Relaxed structures: P63/mmc Ti2AlN(0001) on P21/c ZnAs2(010)

9 cells of Ti2AlN(0001) on 1 of ZnAs2(010), with [5-4-10] along [001]; the film is strained by +4.2% and +0.4% in the plane and −1.1% along its normal. The learned potential PET-MAD placed the film on the substrate, for up to three pairs of terminations. DFT then relaxed up to 6 Å on each side of the interface, with the rest of the substrate held and the rest of the film rigid, and the same atoms of each slab alone.

The interface (18 Al, 48 As, 18 N, 36 Ti and 24 Zn atoms), relaxed in r2SCAN+rVV10:
144
Lattice="7.9776 0 0 -1.9976 9.0437 0 0 0 48" pbc="T T F"
As 7.135 2.181 6.605
As 2.816 2.273 6.555
As 0.96 3.699 7.281
Zn 4.984 3.024 7.436
As 2.988 0.725 8.433
As 7.011 0.692 8.538
Zn 2.973 8.605 8.949
Zn -0.957 8.571 9.002
Zn 1.009 3.545 9.702
As 4.984 3.462 9.918
As 2.959 2.175 10.428
As 7.024 2.215 10.468
As -1.022 6.784 10.582
As 3.027 6.847 10.597
As 1.02 5.53 11.1
Zn 4.974 5.451 11.294
Zn 2.991 0.737 12.419
Zn 6.98 0.737 12.41
As -1 8.435 12.378
As 2.989 8.435 12.451
Zn 0.99 5.524 13.556
As 4.995 5.555 13.753
As -0.981 6.885 14.242
As 2.977 6.844 14.27
As 3.003 2.2 14.385
As 6.961 2.159 14.412
As 0.985 3.489 14.902
Zn 4.99 3.52 15.099
As 2.991 0.608 16.204
Zn -1 8.307 16.244
Zn 2.988 8.307 16.236
As 6.98 0.608 16.276
Zn 1.001 3.52 17.381
As 4.974 3.489 17.579
As 2.972 2.159 18.068
As 6.992 2.2 18.095
As -1.012 6.844 18.21
As 3.008 6.885 18.238
As 1.006 5.555 18.727
Zn 4.979 5.524 18.924
As -1 8.435 20.029
Zn 2.991 0.737 20.07
Zn 6.98 0.737 20.061
As 2.989 8.435 20.102
Zn 0.99 5.524 21.207
As 4.995 5.555 21.404
As 2.977 6.844 21.921
As -0.981 6.885 21.893
As 3.003 2.2 22.036
As 6.961 2.159 22.063
As 0.985 3.489 22.553
Zn 4.99 3.52 22.75
As 2.991 0.608 23.855
As 6.98 0.608 23.927
Zn -1 8.307 23.896
Zn 2.988 8.307 23.887
Zn 1.062 3.375 25.05
As 5.01 3.49 25.102
As 3.124 2.15 25.779
As 6.962 2.176 25.767
As 0.885 5.676 25.927
As -1.238 6.881 25.979
As 2.877 7.09 25.963
Zn 4.696 5.472 26.396
Zn 6.704 1.222 28.054
Zn 3.915 1.651 28.164
Zn 0.895 5.468 28.278
As 2.752 8.004 28.319
As 6.719 3.836 28.43
As -1.384 7.186 28.44
As 1.247 1.358 28.451
As 3.522 4.668 28.46
Ti 4.128 6.56 30.234
Ti 5.411 0.516 30.309
Ti 4.801 3.515 30.325
Ti -0.935 5.517 30.323
Ti 1.185 7.547 30.257
Ti -0.301 2.507 30.366
Ti 1.931 4.519 30.433
Ti -1.631 8.658 30.355
Ti 2.555 1.542 30.496
N 5.309 5.207 31.428
N 2.421 6.224 31.422
N 4.625 8.232 31.42
N 3.755 0.155 31.48
N 5.967 2.174 31.478
N 3.108 3.208 31.527
N 0.203 4.189 31.516
N -0.471 7.227 31.503
N 0.874 1.196 31.601
Ti 7.135 0.839 32.643
Ti 4.289 1.85 32.64
Ti 6.485 3.864 32.632
Ti 3.63 4.888 32.617
Ti 0.717 5.887 32.627
Ti 5.8 6.881 32.589
Ti 2.942 7.868 32.589
Ti 0.069 8.857 32.643
Ti 1.385 2.871 32.682
Al 5.426 0.526 34.84
Al 2.545 1.531 34.84
Al -0.336 2.536 34.84
Al 4.76 3.541 34.84
Al 1.879 4.546 34.84
Al -1.002 5.551 34.84
Al 4.094 6.556 34.84
Al 1.213 7.561 34.84
Al -1.668 8.565 34.84
Ti 7.135 0.857 37.027
Ti 4.254 1.862 37.027
Ti 1.373 2.867 37.027
Ti 6.47 3.872 37.027
Ti 3.588 4.877 37.027
Ti 0.707 5.881 37.027
Ti 5.804 6.886 37.027
Ti 2.922 7.891 37.027
Ti 0.041 8.896 37.027
N 3.74 0.186 38.157
N 0.858 1.191 38.157
N 5.955 2.196 38.157
N 3.074 3.201 38.157
N 0.192 4.206 38.157
N 5.289 5.211 38.157
N 2.408 6.215 38.157
N -0.473 7.22 38.157
N 4.623 8.225 38.157
Ti 5.438 0.523 39.306
Ti 2.557 1.528 39.306
Ti -0.324 2.533 39.306
Ti 4.772 3.538 39.306
Ti 1.891 4.543 39.306
Ti -0.99 5.547 39.306
Ti 4.106 6.552 39.306
Ti 1.225 7.557 39.306
Ti -1.656 8.562 39.306
Al 7.149 0.845 41.517
Al 4.268 1.85 41.517
Al 1.387 2.854 41.517
Al 6.483 3.859 41.517
Al 3.602 4.864 41.517
Al 0.721 5.869 41.517
Al 5.817 6.874 41.517
Al 2.936 7.879 41.517
Al 0.055 8.884 41.517

The slab of P21/c ZnAs2(010) alone (48 As and 24 Zn atoms), relaxed in r2SCAN+rVV10:
72
Lattice="7.9776 0 0 -1.9976 9.0437 0 0 0 38.4" pbc="T T F"
As 2.816 2.273 7.604
As 7.135 2.181 7.653
As 0.96 3.699 8.33
Zn 4.984 3.024 8.485
As 2.988 0.725 9.482
As 7.011 0.692 9.587
Zn 2.973 8.605 9.998
Zn -0.957 8.571 10.051
Zn 1.009 3.545 10.75
As 4.984 3.462 10.967
As 2.959 2.175 11.477
As 7.024 2.215 11.517
As -1.022 6.784 11.631
As 3.027 6.847 11.646
As 1.02 5.53 12.149
Zn 4.974 5.451 12.342
As -1 8.435 13.427
Zn 2.991 0.737 13.467
Zn 6.98 0.737 13.459
As 2.989 8.435 13.499
Zn 0.99 5.524 14.604
As 4.995 5.555 14.802
As 2.977 6.844 15.318
As -0.981 6.885 15.291
As 3.003 2.2 15.434
As 6.961 2.159 15.461
As 0.985 3.489 15.95
Zn 4.99 3.52 16.147
As 2.991 0.608 17.252
As 6.98 0.608 17.325
Zn -1 8.307 17.293
Zn 2.988 8.307 17.284
Zn 1.001 3.52 18.43
As 4.974 3.489 18.627
As 2.972 2.159 19.116
As 6.992 2.2 19.144
As -1.012 6.844 19.259
As 3.008 6.885 19.287
As 1.006 5.555 19.776
Zn 4.979 5.524 19.973
Zn 2.991 0.737 21.119
Zn 6.98 0.737 21.11
As -1 8.435 21.078
As 2.989 8.435 21.15
Zn 0.99 5.524 22.256
As 4.995 5.555 22.453
As -0.981 6.885 22.942
As 2.977 6.844 22.969
As 3.003 2.2 23.085
As 6.961 2.159 23.112
As 0.985 3.489 23.601
Zn 4.99 3.52 23.798
As 2.991 0.608 24.904
Zn -1 8.307 24.944
Zn 2.988 8.307 24.935
As 6.98 0.608 24.976
Zn 1.007 3.569 26.079
As 4.963 3.519 26.263
As 2.972 2.178 26.756
As 6.984 2.242 26.774
As -1.023 6.836 26.9
As 3.008 6.882 26.941
As 1.002 5.576 27.447
Zn 4.973 5.509 27.703
Zn 3.018 0.411 28.405
Zn 6.94 0.456 28.374
As -1.024 8.337 28.847
As 3.002 8.307 28.961
Zn 0.991 5.981 29.964
As 5.009 5.298 30.117
As 3.162 6.747 30.821
As -1.169 6.827 30.766

The strained slab of P63/mmc Ti2AlN(0001) alone (18 Al, 18 N and 36 Ti atoms), relaxed in r2SCAN+rVV10:
72
Lattice="7.9776 0 0 -1.9976 9.0437 0 0 0 25.6" pbc="T T F"
Ti 5.467 0.532 7.217
Ti 2.586 1.536 7.217
Ti -0.296 2.542 7.217
Ti 4.801 3.546 7.217
Ti 1.92 4.551 7.217
Ti -0.961 5.556 7.217
Ti 4.135 6.561 7.217
Ti 1.254 7.566 7.217
Ti -1.627 8.571 7.217
N 3.765 0.194 8.315
N 0.884 1.199 8.315
N 5.981 2.204 8.315
N 3.099 3.209 8.315
N 0.218 4.214 8.315
N 5.315 5.219 8.315
N 2.434 6.224 8.315
N -0.447 7.228 8.315
N 4.649 8.233 8.315
Ti 7.164 0.862 9.459
Ti 4.283 1.866 9.459
Ti 1.402 2.871 9.459
Ti 6.498 3.876 9.459
Ti 3.617 4.881 9.459
Ti 0.736 5.886 9.459
Ti 5.832 6.891 9.459
Ti 2.951 7.896 9.459
Ti 0.07 8.9 9.459
Al 5.444 0.533 11.682
Al 2.562 1.538 11.682
Al -0.319 2.543 11.682
Al 4.778 3.548 11.682
Al 1.897 4.553 11.682
Al -0.984 5.558 11.682
Al 4.112 6.563 11.682
Al 1.231 7.567 11.682
Al -1.65 8.572 11.682
Ti 7.153 0.864 13.87
Ti 4.272 1.869 13.87
Ti 1.391 2.874 13.87
Ti 6.487 3.879 13.87
Ti 3.606 4.884 13.87
Ti 0.725 5.888 13.87
Ti 5.821 6.893 13.87
Ti 2.94 7.898 13.87
Ti 0.059 8.903 13.87
N 3.757 0.193 15
N 0.876 1.198 15
N 5.972 2.203 15
N 3.091 3.208 15
N 0.21 4.213 15
N 5.306 5.218 15
N 2.425 6.223 15
N -0.456 7.227 15
N 4.64 8.232 15
Ti 5.455 0.53 16.148
Ti 2.574 1.535 16.148
Ti -0.307 2.54 16.148
Ti 4.79 3.545 16.148
Ti 1.908 4.55 16.148
Ti -0.973 5.554 16.148
Ti 4.124 6.559 16.148
Ti 1.242 7.564 16.148
Ti -1.639 8.569 16.148
Al 7.167 0.852 18.36
Al 4.285 1.857 18.36
Al 1.404 2.861 18.36
Al 6.501 3.866 18.36
Al 3.62 4.871 18.36
Al 0.738 5.876 18.36
Al 5.835 6.881 18.36
Al 2.954 7.886 18.36
Al 0.073 8.891 18.36
